Relaxed point defects in AsSbIn2 (P212121)

Each is one defect in a periodic cell, named by the atoms that it adds and removes. Nearby atoms may have rearranged, and its site needn't be the most stable one. Unless it was free, the lattice is the bulk crystal's, which may come from another functional.

One As vacancy (As11In24Sb12, charge +3), loosely relaxed in r2SCAN+rVV10:
47
Lattice="7.6439 -7.186 0 0 -7.186 8.9341 -7.6439 -7.186 -8.9341" pbc="T T T"
In -0.404 -13.891 -8.018
Sb -1.086 -12.667 -5.608
In -0.2 -9.964 -5.566
In -3.738 -11.59 -5.516
As -2.791 -9.069 -5.462
As 1.013 -8.923 -3.465
As 1.028 -16.156 -3.362
In -4.079 -7.944 -3.447
In -0.004 -13.741 -3.268
Sb 2.644 -12.46 -3.279
In 0.03 -6.464 -3.326
Sb -5.025 -12.59 -3.221
In -3.342 -11.344 -1.385
In 0.049 -10.078 -1.323
In -0.105 -2.999 -1.338
In -0.002 -17.305 -1.231
Sb -2.638 -16.068 -1.174
As -1.065 -5.48 -1.155
As -0.971 -12.543 -1.142
Sb 4.94 -8.885 -1.084
Sb -2.544 -8.652 -1.144
In 4.066 -11.598 -0.949
In 0.319 -13.474 0.984
In 0.286 -6.273 0.99
Sb 1.113 -16.205 1.083
Sb 1.066 -8.986 1.058
Sb 0.972 -1.929 1.083
In -3.931 -15.77 1.221
In 3.744 -15.1 1.229
As 2.868 -12.589 1.171
As 2.856 -5.373 1.17
In 3.696 -7.906 1.257
Sb -1.168 -12.656 3.239
In 3.905 -11.44 3.304
Sb -1.121 -5.485 3.306
In -0.213 -9.96 3.359
As 4.847 -8.951 3.389
As -2.65 -8.644 3.444
In 7.385 -9.981 3.51
In -3.548 -11.122 3.69
As 0.987 -9.026 5.519
In 3.537 -8.062 5.488
In 3.56 -15.094 5.569
Sb 2.661 -12.425 5.626
In -0.065 -6.613 5.636
As 6.583 -12.568 7.72
In 4.052 -11.605 7.932

One As vacancy (As11In24Sb12, charge -3), relaxed in r2SCAN+rVV10:
47
Lattice="7.6439 -7.186 0 0 -7.186 8.9341 -7.6439 -7.186 -8.9341" pbc="T T T"
Sb -6.398 -8.895 -7.927
Sb -0.836 -12.672 -5.742
As -2.881 -9.128 -5.589
In -3.593 -11.708 -5.533
In -0.309 -9.888 -5.526
As 0.953 -16.177 -3.472
Sb 2.98 -12.648 -3.441
In -4.058 -8.288 -3.389
In 0.025 -6.411 -3.368
In 0.286 -13.605 -3.278
As 0.833 -8.947 -3.327
Sb -4.582 -12.561 -2.994
In -0.157 -17.219 -1.316
In -0.39 -10.232 -1.31
In -0.038 -2.746 -1.276
As -1.113 -12.794 -1.229
As -0.92 -5.277 -1.189
In 4.13 -11.663 -1.069
Sb 4.89 -8.932 -1.123
Sb -2.779 -16.144 -0.999
Sb -3.134 -9.467 -0.94
In -4.71 -11.793 0.348
In 0.468 -20.536 0.704
In 0.332 -13.463 0.867
In 0.302 -6.29 0.913
Sb 0.908 -9.046 0.956
Sb 1.06 -16.208 1.094
As 2.911 -12.565 1.094
In 3.799 -15.054 1.235
In 3.625 -8.053 1.212
As 2.9 -5.51 1.185
In -3.718 -14.601 1.334
In -3.768 -11.318 3.034
Sb -1.08 -12.578 3.192
In 7.401 -9.797 3.223
Sb -0.966 -5.374 3.244
In 3.988 -11.571 3.3
In -0.29 -9.857 3.397
As 4.782 -9.033 3.362
As -2.791 -8.783 3.481
As 1.001 -8.878 5.481
In 3.448 -15.216 5.569
Sb 2.693 -12.492 5.625
In 3.631 -8.11 5.56
In 0.375 -6.28 5.558
As 6.603 -12.564 7.614
In 4.06 -11.651 7.975

One As vacancy (As11In24Sb12, charge +1), relaxed in r2SCAN+rVV10:
47
Lattice="7.6439 -7.186 0 0 -7.186 8.9341 -7.6439 -7.186 -8.9341" pbc="T T T"
In -0.366 -13.711 -7.937
Sb -6.524 -8.875 -7.826
As -2.917 -8.917 -5.692
In -3.791 -11.456 -5.598
In -0.333 -9.784 -5.564
Sb -1.126 -12.524 -5.538
Sb 2.751 -12.551 -3.488
In -4.084 -8.099 -3.451
As 0.957 -16.159 -3.36
As 0.931 -8.965 -3.381
In 0.079 -13.681 -3.278
Sb -4.82 -12.54 -3.15
In 0.116 -6.462 -3.199
In -0.147 -10.087 -1.271
In -0.123 -17.162 -1.172
In -0.064 -2.824 -1.242
As -0.91 -12.625 -1.081
In 4.109 -11.626 -1.135
Sb -2.841 -9.123 -1.096
Sb 4.906 -8.896 -1.149
As -0.963 -5.332 -1.117
Sb -2.804 -16.087 -1.031
In -3.52 -11.921 -0.609
In 0.419 -13.53 1.008
In 0.25 -6.314 1.008
Sb 1.188 -16.258 1.127
As 2.945 -12.552 1.061
Sb 0.988 -9.029 1.079
In 3.855 -15.03 1.199
In -3.926 -14.636 1.181
In 3.642 -7.983 1.21
As 2.822 -5.443 1.188
In -3.613 -11.749 2.963
Sb -0.923 -12.64 3.321
In 3.957 -11.497 3.271
As -2.877 -9.143 3.299
Sb -1.031 -5.429 3.334
In 7.407 -9.898 3.416
As 4.828 -8.983 3.351
In -0.272 -9.889 3.452
In 3.539 -15.319 5.414
As 1.008 -8.937 5.549
In 3.611 -8.055 5.494
Sb 2.783 -12.581 5.598
In 0.162 -6.422 5.69
As 6.59 -12.487 7.743
In 4.008 -11.625 7.99

One As vacancy (As11In24Sb12, charge -1), relaxed in r2SCAN+rVV10:
47
Lattice="7.6439 -7.186 0 0 -7.186 8.9341 -7.6439 -7.186 -8.9341" pbc="T T T"
In -0.289 -13.913 -7.974
Sb -6.492 -9.129 -7.844
Sb -1.069 -12.653 -5.588
In -0.279 -9.907 -5.589
As -2.853 -9.089 -5.626
In -3.74 -11.576 -5.509
Sb 2.847 -12.501 -3.687
In -4.042 -8.041 -3.534
As 0.966 -9.043 -3.409
As 0.972 -16.105 -3.339
In 0.106 -6.539 -3.292
In 0.193 -13.568 -3.235
Sb -4.78 -12.501 -3.015
In -0.135 -10.097 -1.264
In -0.09 -2.934 -1.285
In -0.178 -17.111 -1.18
In 4.091 -11.697 -1.216
Sb -2.649 -8.684 -1.164
As -0.988 -5.46 -1.168
As -1.005 -19.674 -1.126
As -1.01 -12.59 -1.078
Sb 4.892 -8.964 -1.135
Sb -2.867 -16.098 -0.905
In -3.533 -11.391 -0.548
In 0.372 -13.456 1.028
In 0.266 -6.301 1.022
Sb 1.165 -16.187 1.098
As 2.924 -12.504 1.051
Sb 0.97 -9.033 1.108
In 3.857 -14.974 1.244
In 3.639 -8.025 1.229
As 2.857 -5.479 1.215
In -4.033 -14.674 1.425
In -3.717 -11.78 2.446
Sb -1.04 -12.626 3.311
In 3.941 -11.482 3.287
As -2.947 -9.211 3.281
As 4.786 -8.957 3.423
Sb -1.035 -5.409 3.357
In -0.341 -9.88 3.468
In 7.379 -9.869 3.453
In 3.559 -15.337 5.422
Sb 2.782 -12.61 5.608
As 0.965 -8.901 5.552
In 3.591 -8.049 5.614
In 0.188 -6.37 5.718
In 4.034 -11.647 7.999

One As vacancy (As11In24Sb12, charge -2, atomic moments summing to 0.5 μB), relaxed in r2SCAN+rVV10:
47
Lattice="7.6439 -7.186 0 0 -7.186 8.9341 -7.6439 -7.186 -8.9341" pbc="T T T"
Sb -6.39 -8.873 -7.884
Sb -0.865 -12.648 -5.709
In -3.595 -11.626 -5.567
As -2.848 -9.068 -5.568
In -0.287 -9.868 -5.497
As 0.941 -16.171 -3.452
Sb 2.939 -12.651 -3.446
In -4.072 -8.262 -3.377
In 0.24 -13.615 -3.259
As 0.871 -8.967 -3.296
In 0.082 -6.433 -3.299
Sb -4.628 -12.531 -3.047
In -0.171 -17.192 -1.292
In -0.344 -10.242 -1.282
In -0.043 -2.711 -1.25
As -1.12 -12.784 -1.184
As -0.904 -5.248 -1.179
In 4.148 -11.64 -1.093
Sb 4.894 -8.906 -1.116
Sb -2.796 -16.1 -0.986
Sb -3.08 -9.425 -0.964
In -4.752 -11.769 0.016
In 0.424 -20.53 0.753
In 0.37 -13.49 0.863
In 0.271 -6.287 0.935
Sb 0.921 -9.031 0.978
Sb 1.085 -16.239 1.107
As 2.936 -12.577 1.064
In 3.804 -15.068 1.229
In 3.623 -8.002 1.213
As 2.867 -5.468 1.199
In -3.73 -14.588 1.365
In -3.674 -11.659 2.948
Sb -0.941 -12.59 3.231
In 3.967 -11.546 3.277
In 7.375 -9.779 3.255
Sb -0.991 -5.357 3.253
In -0.29 -9.838 3.403
As -2.896 -9.05 3.4
As 4.761 -9.005 3.368
In 3.49 -15.276 5.508
As 0.981 -8.858 5.496
Sb 2.754 -12.537 5.617
In 3.605 -8.087 5.562
In 0.319 -6.27 5.58
As 6.591 -12.537 7.654
In 4.036 -11.621 7.993

One Sb vacancy (As12In24Sb11, charge +3), loosely relaxed in r2SCAN+rVV10:
47
Lattice="7.6439 -7.186 0 0 -7.186 8.9341 -7.6439 -7.186 -8.9341" pbc="T T T"
In 0.262 -13.546 -7.935
Sb -1.216 -12.851 -5.6
In -3.841 -11.521 -5.595
As -2.833 -9.051 -5.553
In -0.439 -10.181 -5.128
As 1.066 -16.19 -3.422
As 1.048 -8.887 -3.439
In -3.991 -8 -3.436
Sb 2.729 -12.537 -3.331
In 0.099 -6.427 -3.282
In 0.1 -13.728 -3.239
Sb -4.944 -12.553 -3.24
In -0.26 -17.56 -1.67
In -0.16 -9.935 -1.343
In -0.071 -2.965 -1.293
As -1.011 -12.486 -1.201
Sb -2.683 -16.135 -1.072
In 4.082 -11.542 -1.077
Sb 4.973 -8.863 -1.116
As -1.04 -5.441 -1.143
Sb -2.821 -8.905 -1.049
In -3.601 -11.635 -0.935
In 0.359 -12.714 0.993
In 0.305 -6.307 0.971
As -4.837 -12.66 1.132
As 2.969 -12.476 1.15
Sb 1.037 -9.067 1.083
Sb 1.059 -1.891 1.053
In -3.943 -15.158 1.241
In 3.7 -7.971 1.216
As 2.846 -5.464 1.161
In -3.329 -7.524 1.326
In -3.798 -11.529 3.238
Sb -1.156 -12.709 3.309
Sb -1.139 -5.52 3.279
In 3.924 -11.348 3.368
In 7.385 -9.957 3.373
In -0.327 -9.949 3.432
As -2.884 -9.033 3.39
As 4.881 -8.864 3.4
In 3.67 -15.139 5.509
As 1.018 -9.05 5.517
In 3.586 -8.042 5.541
Sb 2.744 -12.491 5.631
In 0.059 -6.592 5.615
As 6.52 -12.811 7.78
In 4.026 -11.632 7.986

One Sb vacancy (As12In24Sb11, charge -3), relaxed in r2SCAN+rVV10:
47
Lattice="7.6439 -7.186 0 0 -7.186 8.9341 -7.6439 -7.186 -8.9341" pbc="T T T"
In 0.137 -13.626 -7.982
Sb -0.914 -12.351 -5.711
In -3.604 -11.452 -5.608
As -2.878 -8.884 -5.46
As 0.869 -8.996 -3.544
In -4.41 -8.056 -3.461
In 0.058 -6.465 -3.366
As 0.68 -16.109 -3.346
In -0.132 -13.585 -3.308
Sb -4.86 -12.507 -3.302
Sb 2.626 -12.472 -3.231
In -0.226 -10.054 -1.376
In -0.17 -2.872 -1.361
As -0.816 -19.612 -1.173
As -1.022 -5.394 -1.202
Sb -2.927 -8.951 -1.122
Sb 4.815 -8.978 -1.054
Sb -2.524 -16.106 -1.004
As -0.992 -12.6 -1.024
In -3.562 -11.728 -0.89
In 4.027 -11.704 -0.901
In 0.618 -17.119 -0.694
In 0.399 -14.238 0.851
In 0.333 -6.197 0.924
Sb 0.95 -8.962 0.995
Sb 1.01 -1.93 1.019
In -3.963 -15.165 1.224
As -4.883 -12.66 1.185
As 2.735 -12.645 1.226
As 2.919 -5.361 1.162
In 3.644 -7.914 1.282
In -3.426 -7.632 1.325
In -0.16 -16.669 2.812
Sb -0.984 -12.682 3.122
In -3.678 -11.707 3.338
In 3.89 -11.508 3.332
Sb -1.077 -5.459 3.267
In -0.314 -9.926 3.352
In 7.297 -9.863 3.377
As 4.723 -8.979 3.433
As -2.94 -9.105 3.451
As 0.995 -8.971 5.48
In 3.418 -15.31 5.567
In 0.108 -6.464 5.637
Sb 2.79 -12.548 5.715
In 3.63 -8.041 5.663
In 4.271 -11.649 7.974

One Sb vacancy (As12In24Sb11, charge +1), relaxed in r2SCAN+rVV10:
47
Lattice="7.6439 -7.186 0 0 -7.186 8.9341 -7.6439 -7.186 -8.9341" pbc="T T T"
In 0.266 -13.51 -7.935
Sb -1.018 -12.51 -5.644
In -3.703 -11.467 -5.638
As -2.871 -8.937 -5.552
In -0.298 -9.737 -5.522
As 1.013 -16.042 -3.382
As 0.935 -8.87 -3.352
In -4.023 -7.964 -3.383
Sb -4.866 -12.532 -3.317
Sb 2.758 -12.48 -3.305
In 0.013 -6.373 -3.281
In 0.056 -13.543 -3.22
In -0.219 -17.161 -1.368
In -0.127 -2.862 -1.271
In -0.102 -10.106 -1.225
As -0.977 -19.704 -1.114
Sb -2.833 -16.092 -1.132
Sb -2.791 -9.035 -1.095
Sb 4.869 -8.917 -1.124
As -1.024 -5.354 -1.099
In -3.469 -11.793 -0.975
As -0.896 -12.657 -0.933
In 4.039 -11.626 -0.931
In 0.294 -14.317 1.046
In 0.322 -6.254 0.991
As 2.725 -12.689 1.132
As -4.828 -12.604 1.12
Sb 1.079 -8.979 1.079
As 2.882 -5.376 1.144
Sb 1.01 -1.854 1.106
In -3.992 -15.107 1.237
In 3.746 -7.875 1.21
In -3.474 -7.67 1.253
Sb -0.993 -12.692 3.177
In 3.871 -11.517 3.236
In -3.66 -11.619 3.254
As 4.788 -9.007 3.343
Sb -1.096 -5.446 3.31
In -0.272 -9.945 3.358
As -2.88 -9.065 3.384
In 7.353 -9.906 3.462
In 3.512 -8.057 5.42
In 3.534 -15.223 5.482
As 0.941 -8.955 5.519
Sb 2.73 -12.517 5.608
In 0.088 -6.438 5.667
In 4.07 -11.638 7.921

One Sb vacancy (As12In24Sb11, charge -1), loosely relaxed in r2SCAN+rVV10:
47
Lattice="7.6439 -7.186 0 0 -7.186 8.9341 -7.6439 -7.186 -8.9341" pbc="T T T"
In 0.179 -13.639 -7.948
In -0.28 -10.086 -6.025
In -3.69 -11.492 -5.658
Sb -1.168 -12.881 -5.599
As -2.823 -8.988 -5.581
In -0.282 -17.063 -5.255
As 0.865 -9 -3.68
In -4.202 -8.124 -3.441
In 0.08 -6.465 -3.391
Sb 2.767 -12.565 -3.35
Sb -4.91 -12.438 -3.306
In 0.045 -13.641 -3.174
As 0.879 -16.16 -3.012
In -0.156 -9.982 -1.42
In -0.093 -2.908 -1.268
Sb 4.888 -8.944 -1.172
As -0.962 -5.428 -1.182
Sb -2.762 -16.113 -1.136
As -0.986 -12.475 -1.072
Sb -2.842 -8.931 -1.086
As -0.839 -19.476 -1.015
In 4.107 -11.662 -1.029
In -3.569 -11.69 -0.93
In -0.029 -16.843 -0.335
In 0.447 -13.927 0.762
Sb 1.021 -8.982 0.999
In 0.336 -6.233 0.997
As -4.868 -12.701 1.125
As 2.799 -12.473 1.144
As 2.915 -5.41 1.111
In -4.027 -15.222 1.193
In 3.712 -7.945 1.175
Sb 0.971 -1.964 1.196
In 4.16 -14.722 1.28
Sb -0.945 -12.686 3.101
In -3.654 -11.676 3.206
In 3.931 -11.375 3.312
As -2.913 -9.095 3.326
Sb -1.08 -5.42 3.335
In -0.278 -9.92 3.352
As 4.84 -8.821 3.408
In 3.445 -15.343 5.438
As 0.915 -8.889 5.536
In 3.497 -7.967 5.508
Sb 2.801 -12.592 5.614
In 0.057 -6.359 5.763
In 4.179 -11.675 7.913

One Sb vacancy (As12In24Sb11, charge +2, atomic moments summing to 0.4 μB), relaxed in r2SCAN+rVV10:
47
Lattice="7.6439 -7.186 0 0 -7.186 8.9341 -7.6439 -7.186 -8.9341" pbc="T T T"
In 0.216 -13.629 -8.012
Sb -1.141 -12.788 -5.664
In -3.771 -11.539 -5.611
As -2.868 -9.031 -5.567
In -0.429 -10.083 -5.289
As 1.006 -8.879 -3.471
As 0.997 -16.247 -3.385
In -4.12 -8.075 -3.449
In 0.121 -13.737 -3.307
Sb -4.918 -12.552 -3.269
Sb 2.758 -12.562 -3.3
In 0.086 -6.401 -3.309
In -0.183 -9.989 -1.388
As -1.044 -12.531 -1.253
In -0.054 -2.944 -1.326
As -1.027 -5.416 -1.158
In 0.033 -17.353 -1.128
Sb -2.626 -16.084 -1.077
Sb -2.845 -8.937 -1.083
Sb 4.973 -8.878 -1.081
In 4.093 -11.557 -1.038
In -3.644 -11.656 -0.92
In 0.329 -12.799 0.934
In 0.305 -6.313 0.944
Sb 1.036 -9.064 1.017
Sb 1.074 -1.935 1.052
In -3.94 -15.143 1.2
As -4.883 -12.661 1.153
As 2.937 -12.534 1.163
In 3.706 -7.964 1.247
As 2.864 -5.454 1.157
In -3.445 -7.635 1.311
Sb -1.167 -12.679 3.271
In -3.837 -11.513 3.259
Sb -1.139 -5.533 3.258
In 3.911 -11.414 3.403
In 7.388 -9.996 3.385
In -0.305 -9.934 3.368
As -2.9 -9.022 3.427
As 4.85 -8.931 3.413
As 0.996 -8.998 5.482
In 3.613 -15.163 5.568
In 3.589 -8.05 5.553
In 0.063 -6.512 5.622
Sb 2.748 -12.486 5.706
As 6.606 -12.66 7.765
In 4.109 -11.574 8.021

One Sb vacancy (As12In24Sb11, charge -2, atomic moments summing to 0.6 μB), relaxed in r2SCAN+rVV10:
47
Lattice="7.6439 -7.186 0 0 -7.186 8.9341 -7.6439 -7.186 -8.9341" pbc="T T T"
In 0.165 -13.624 -8.013
In -0.203 -9.478 -5.98
Sb -0.917 -12.356 -5.74
In -3.623 -11.471 -5.606
As -2.893 -8.907 -5.496
As 0.868 -8.934 -3.497
In -4.349 -8.052 -3.458
As 0.75 -16.115 -3.368
In -0.055 -13.57 -3.326
Sb -4.855 -12.534 -3.299
In 0.04 -6.415 -3.333
Sb 2.669 -12.48 -3.245
In -0.209 -10.073 -1.353
In -0.174 -2.858 -1.353
As -0.845 -19.647 -1.195
As -1.04 -5.373 -1.172
Sb -2.908 -8.976 -1.124
Sb 4.814 -8.957 -1.065
Sb -2.512 -16.105 -1.028
As -0.961 -12.632 -1.022
In -3.537 -11.748 -0.899
In 4.01 -11.677 -0.892
In 0.579 -17.174 -0.735
In 0.342 -6.206 0.918
In 0.286 -14.21 0.99
Sb 0.98 -8.966 0.992
Sb 1.022 -1.932 1.024
In -3.957 -15.167 1.191
As -4.872 -12.666 1.167
As 2.711 -12.69 1.206
As 2.919 -5.363 1.155
In 3.667 -7.903 1.277
In -3.452 -7.662 1.309
Sb -1.019 -12.633 3.177
In -3.709 -11.666 3.314
In 3.868 -11.531 3.315
In -0.307 -9.897 3.341
Sb -1.087 -5.466 3.253
In 7.306 -9.874 3.379
As -2.936 -9.085 3.445
As 4.728 -9.006 3.416
As 0.994 -8.975 5.479
In 3.435 -15.271 5.556
In 3.627 -8.065 5.644
In 0.091 -6.478 5.622
Sb 2.766 -12.524 5.713
In 4.26 -11.635 7.971

One In vacancy (As12In23Sb12, charge -3), relaxed in r2SCAN+rVV10:
47
Lattice="7.6439 -7.186 0 0 -7.186 8.9341 -7.6439 -7.186 -8.9341" pbc="T T T"
In 0.286 -13.48 -7.902
Sb -6.642 -9.024 -7.811
In -3.671 -11.547 -5.66
Sb -0.997 -12.575 -5.569
In -0.233 -9.819 -5.647
As -2.851 -9.017 -5.556
As 0.945 -8.944 -3.412
As 0.949 -16.126 -3.333
Sb 2.892 -12.627 -3.348
Sb -4.827 -12.534 -3.282
In -4.013 -8.195 -3.317
In 0.151 -6.41 -3.282
In 0.181 -13.577 -3.207
In -0.337 -9.928 -1.32
Sb 4.83 -8.939 -1.168
In -0.157 -2.87 -1.238
As -0.958 -19.7 -1.091
In -0.087 -17.161 -1.109
Sb -2.791 -16.151 -1.129
As -0.935 -12.549 -1.069
As -1.012 -5.387 -1.146
In -3.52 -11.574 -0.934
In 3.982 -11.643 -0.927
Sb -2.924 -8.808 -0.796
In 0.502 -13.473 1
In 0.208 -6.323 1.021
Sb 1.318 -16.22 1.095
As 3.106 -12.931 1.145
As -4.757 -12.663 1.147
Sb 0.972 -9.047 1.088
As 2.837 -5.425 1.137
In -3.943 -15.164 1.232
In 3.63 -7.955 1.18
As -2.95 -8.905 3.059
In 3.802 -11.458 3.165
In -3.676 -11.444 3.249
Sb -1.007 -12.631 3.27
As 4.761 -8.971 3.347
Sb -1.119 -5.424 3.356
In 7.34 -9.902 3.481
In -0.464 -9.828 3.452
In 3.591 -15.361 5.313
In 3.51 -8.079 5.488
Sb 2.853 -12.611 5.576
As 0.912 -8.927 5.558
In 0.119 -6.393 5.693
In 4.088 -11.688 7.934

One In vacancy (As12In23Sb12, charge -2, atomic moments summing to 0.5 μB), relaxed in r2SCAN+rVV10:
47
Lattice="7.6439 -7.186 0 0 -7.186 8.9341 -7.6439 -7.186 -8.9341" pbc="T T T"
In 0.289 -13.511 -7.928
In -3.646 -11.529 -5.664
Sb -0.971 -12.572 -5.599
In -0.171 -9.835 -5.584
As -2.799 -9.011 -5.522
As 0.939 -16.111 -3.387
Sb -4.818 -12.568 -3.323
Sb 2.919 -12.64 -3.329
As 0.89 -8.913 -3.336
In -4.027 -8.216 -3.275
In 0.149 -6.36 -3.276
In 0.203 -13.556 -3.237
In -0.147 -2.858 -1.251
In -0.079 -17.204 -1.206
In -0.345 -9.929 -1.218
Sb 4.846 -8.907 -1.158
As -0.955 -19.726 -1.108
Sb -2.766 -16.139 -1.109
As -0.936 -12.541 -1.09
As -1.009 -5.358 -1.141
In -3.549 -11.676 -0.96
In 4.008 -11.607 -0.932
Sb -3.131 -8.904 -0.686
Sb 1.276 -16.168 1.007
In 0.558 -13.373 0.976
In 0.219 -6.266 1.025
As 3.162 -12.928 1.128
Sb 0.957 -8.996 1.123
As 2.845 -5.391 1.136
Sb 1.012 -1.858 1.112
As -4.764 -12.697 1.151
In 3.64 -7.92 1.179
In -3.943 -15.192 1.268
As -3.026 -8.944 3.072
Sb -0.992 -12.633 3.248
In -3.682 -11.495 3.25
In 3.82 -11.465 3.167
As 4.758 -8.977 3.329
Sb -1.114 -5.423 3.365
In 7.326 -9.905 3.451
In -0.499 -9.818 3.451
In 3.573 -15.355 5.347
As 0.919 -8.946 5.54
In 3.525 -8.108 5.48
Sb 2.854 -12.602 5.574
In 0.126 -6.418 5.684
In 4.094 -11.674 7.926

One interstitial As atom (As13In24Sb12, charge +1), loosely relaxed in r2SCAN+rVV10:
49
Lattice="7.6439 -7.186 0 0 -7.186 8.9341 -7.6439 -7.186 -8.9341" pbc="T T T"
In -0.224 -13.36 -8.039
Sb -6.686 -8.726 -7.887
In -3.892 -11.506 -5.631
As -2.912 -9.044 -5.61
Sb -1.251 -12.653 -5.532
In -0.371 -9.983 -5.313
In -3.987 -8.052 -3.452
As 1.058 -16.196 -3.438
In 0.149 -13.731 -3.37
Sb -4.95 -12.615 -3.286
Sb 2.79 -12.573 -3.268
As 0.973 -8.98 -3.3
In 0.052 -6.502 -3.243
In -0.289 -17.377 -1.532
As -0.932 -12.689 -1.242
In -3.376 -11.505 -1.231
In -0.01 -10.179 -1.197
In -0.102 -2.845 -1.245
Sb 4.855 -8.991 -1.067
Sb -2.617 -8.81 -1.102
As -0.999 -5.356 -1.131
Sb -2.818 -16.058 -1.024
In 4.06 -11.696 -0.918
As 1.541 -18.703 0.177
In 0.311 -13.475 0.927
In 0.237 -6.371 0.96
Sb 1.076 -9.063 1.129
As 2.784 -5.44 1.135
As 2.887 -12.746 1.176
Sb 1.047 -16.354 1.336
In 3.717 -15.274 1.309
In -4.011 -14.958 1.289
As -3.958 -12.295 1.252
In 3.719 -7.92 1.253
Sb -1.057 -5.401 3.244
Sb -1.083 -12.754 3.3
In 3.918 -11.521 3.28
In 7.407 -9.863 3.347
In -0.197 -10.032 3.435
As 4.808 -9.012 3.384
As -2.645 -8.761 3.515
In -3.587 -11.228 3.612
As 0.98 -8.983 5.546
In 3.559 -8.094 5.505
In 3.547 -15.162 5.588
Sb 2.641 -12.484 5.59
In 0.008 -6.516 5.595
As 6.252 -12.642 7.549
In 3.832 -11.523 7.929

One interstitial As atom (As13In24Sb12, charge +3), loosely relaxed in r2SCAN+rVV10:
49
Lattice="7.6439 -7.186 0 0 -7.186 8.9341 -7.6439 -7.186 -8.9341" pbc="T T T"
In 0.208 -13.601 -7.9
Sb -1.108 -12.716 -5.562
In -3.749 -11.555 -5.601
As -2.861 -9.066 -5.571
In -0.304 -10.015 -5.531
As 0.995 -8.993 -3.469
In -4.083 -8.127 -3.457
As 0.989 -16.213 -3.386
In 0.16 -6.473 -3.425
Sb 2.784 -12.616 -3.296
Sb -4.953 -12.54 -3.271
In 0.132 -13.721 -3.243
In -0.051 -3.002 -1.371
In -0.094 -17.438 -1.345
In -0.238 -9.648 -1.278
As -0.983 -5.484 -1.271
Sb -2.756 -16.159 -1.153
Sb 4.985 -8.882 -1.177
In 4.186 -11.577 -1.112
Sb -2.962 -9.06 -1.06
As -1 -12.714 -1.034
In -3.611 -11.794 -0.935
As -1.21 -14.448 0.794
Sb 0.862 -16.147 1.012
In 0.68 -11.915 1
In 0.24 -6.163 0.969
Sb 0.914 -1.959 1.048
As -4.856 -12.759 1.145
As 3.192 -12.482 1.148
Sb 1.078 -8.947 1.131
In 3.527 -15.072 1.213
In 3.806 -7.956 1.197
As 2.845 -5.479 1.176
In -4.12 -15.318 1.253
Sb -1.105 -12.632 3.185
In -3.818 -11.602 3.244
As -3.028 -9.064 3.29
In 4.002 -11.369 3.395
In -0.446 -9.764 3.432
As 4.915 -8.891 3.391
Sb -1.095 -5.533 3.357
In 7.411 -10.022 3.452
In 3.587 -15.229 5.48
As 1.003 -9.008 5.482
In 3.576 -8.001 5.453
Sb 2.784 -12.531 5.616
In 0.056 -6.556 5.708
As 6.587 -12.7 7.836
In 4.06 -11.711 8.001

One interstitial As atom (As13In24Sb12, charge -1), loosely relaxed in r2SCAN+rVV10:
49
Lattice="7.6439 -7.186 0 0 -7.186 8.9341 -7.6439 -7.186 -8.9341" pbc="T T T"
In 0.162 -13.69 -7.992
Sb -6.349 -9.079 -7.768
In -3.781 -11.569 -5.848
Sb -1.132 -12.676 -5.725
As -2.891 -9.078 -5.675
In -0.343 -9.941 -5.505
In -4.15 -8.132 -3.575
Sb 2.681 -12.605 -3.494
As 0.923 -16.235 -3.411
In 0.049 -13.733 -3.425
Sb -4.863 -12.509 -3.425
As 1.047 -9.127 -3.375
In 0.216 -6.659 -3.105
As -1.04 -12.672 -1.324
In -0.132 -10.185 -1.255
In -0.154 -17.236 -1.222
In 4.132 -11.726 -1.206
Sb 4.933 -9.017 -1.216
Sb -2.743 -8.895 -1.219
Sb -2.787 -16.098 -1.058
In -3.579 -11.595 -1.073
In -0.024 -2.913 -1.077
As -0.929 -5.439 -1.028
In 0.395 -13.503 0.82
As -5.046 -12.552 0.927
As 2.911 -12.56 1.012
As 2.811 -5.603 1.033
Sb 1.066 -16.222 1.119
In 3.736 -15.061 1.117
In 3.671 -8.113 1.13
In 0.216 -6.445 1.107
Sb 0.98 -9.171 1.162
In -3.305 -14.555 1.279
As -1.696 -12.431 1.828
In -4.114 -11.247 3.037
In 3.932 -11.524 3.228
In 7.38 -9.959 3.324
As 4.801 -9.012 3.343
As -2.83 -8.93 3.273
Sb -1.085 -5.496 3.393
In -0.228 -9.866 3.643
Sb -1.512 -12.228 4.447
In 3.604 -15.234 5.428
In 3.601 -8.025 5.489
Sb 2.77 -12.542 5.585
As 1.021 -8.871 5.737
In 0.116 -6.398 5.763
As 6.587 -12.557 7.843
In 4.031 -11.638 7.937

One interstitial As atom (As13In24Sb12, charge -3), loosely relaxed in r2SCAN+rVV10:
49
Lattice="7.6439 -7.186 0 0 -7.186 8.9341 -7.6439 -7.186 -8.9341" pbc="T T T"
In 0.134 -13.59 -7.827
In -3.701 -11.52 -5.635
In -0.314 -9.84 -5.597
Sb -1.062 -12.6 -5.493
As -2.907 -8.97 -5.547
As 0.76 -8.801 -3.406
In -4.096 -8.073 -3.361
In -0.164 -6.27 -3.41
Sb 2.704 -12.558 -3.332
Sb -4.942 -12.515 -3.291
As 0.971 -16.177 -3.242
In 0.062 -13.699 -3.18
In -0.116 -10.121 -1.298
In -0.31 -2.892 -1.252
Sb -2.826 -16.11 -1.159
As -1.218 -5.369 -1.179
Sb -2.778 -9.098 -1.084
Sb 4.757 -8.78 -1.111
As -1.049 -19.707 -0.978
In -0.158 -17.186 -1.04
As -0.95 -12.664 -1.019
In 3.935 -11.481 -1.049
In -3.548 -11.811 -0.943
In 0.979 -6.869 -0.37
In 0.479 -13.641 1.04
As -4.908 -12.725 1.119
As 3.051 -12.691 1.13
Sb 1.348 -9.724 1.067
Sb 0.916 -1.924 1.133
Sb 1.315 -16.329 1.161
In -4.047 -15.22 1.212
In 3.513 -7.76 1.244
As 2.661 -5.205 1.164
In -2.79 -7.498 1.255
As -0.197 -7.265 2.107
Sb -1.07 -12.474 3.108
In -3.812 -11.594 3.206
In 3.797 -11.443 3.345
As 4.698 -8.935 3.333
In -0.466 -9.645 3.437
As -3.114 -9.081 3.417
In 7.291 -9.779 3.563
Sb -1.2 -5.248 3.592
In 3.335 -15.207 5.48
In 3.453 -8.034 5.462
As 0.866 -8.911 5.621
Sb 2.597 -12.488 5.656
In -0.007 -6.41 5.827
In 4.036 -11.643 7.99
